Relaxed structures: Fr3ScF6

In Fr3ScF6, a fraction x of the Fr atoms was replaced by Cs. Every composition used one cell of 10 atoms with 3 of these sites, and the atoms and the lattice relaxed.

Fr3ScF6 (I4/m), relaxed in r2SCAN+SOC:
{"group": "I4/m", "cell": {"a": 6.801, "c": 9.978}, "sites": [["F", "4e", 0, 0, 0.2963], ["F", "8h", 0.1353, 0.735, 0.5], ["Fr", "2a", 0, 0, 0], ["Fr", "4d", 0, 0.5, 0.25], ["Sc", "2b", 0, 0, 0.5]]}

Fr2CsScF6 (I4/m), relaxed in PBEsol:
{"group": "I4/m", "cell": {"a": 6.719, "c": 9.76}, "sites": [["Cs", "2a", 0, 0, 0], ["F", "4e", 0, 0, 0.2924], ["F", "8h", 0.1489, 0.7388, 0.5], ["Fr", "4d", 0, 0.5, 0.25], ["Sc", "2b", 0, 0, 0.5]]}

Fr2CsScF6 (I4/m), relaxed in r2SCAN+SOC:
{"group": "I4/m", "cell": {"a": 6.775, "c": 9.821}, "sites": [["Cs", "2a", 0, 0, 0], ["F", "4e", 0, 0, 0.2934], ["F", "8h", 0.1523, 0.7432, 0.5], ["Fr", "4d", 0, 0.5, 0.25], ["Sc", "2b", 0, 0, 0.5]]}

FrCs2ScF6 (I4/m), relaxed in PBEsol:
{"group": "I4/m", "cell": {"a": 6.682, "c": 9.848}, "sites": [["Cs", "4d", 0, 0.5, 0.25], ["F", "4e", 0, 0, 0.2941], ["F", "8h", 0.1218, 0.7234, 0.5], ["Fr", "2a", 0, 0, 0], ["Sc", "2b", 0, 0, 0.5]]}

FrCs2ScF6 (I4/m), relaxed in r2SCAN+SOC:
{"group": "I4/m", "cell": {"a": 6.713, "c": 9.947}, "sites": [["Cs", "4d", 0, 0.5, 0.25], ["F", "4e", 0, 0, 0.2955], ["F", "8h", 0.1213, 0.7244, 0.5], ["Fr", "2a", 0, 0, 0], ["Sc", "2b", 0, 0, 0.5]]}

Cs3ScF6 (I4/m), relaxed in PBEsol:
{"group": "I4/m", "cell": {"a": 6.635, "c": 9.73}, "sites": [["Cs", "2a", 0, 0, 0], ["Cs", "4d", 0, 0.5, 0.25], ["F", "4e", 0, 0, 0.2918], ["F", "8h", 0.1342, 0.7271, 0.5], ["Sc", "2b", 0, 0, 0.5]]}

Cs3ScF6 (I4/m), relaxed in r2SCAN+SOC:
{"group": "I4/m", "cell": {"a": 6.679, "c": 9.822}, "sites": [["Cs", "2a", 0, 0, 0], ["Cs", "4d", 0, 0.5, 0.25], ["F", "4e", 0, 0, 0.2932], ["F", "8h", 0.1339, 0.7286, 0.5], ["Sc", "2b", 0, 0, 0.5]]}
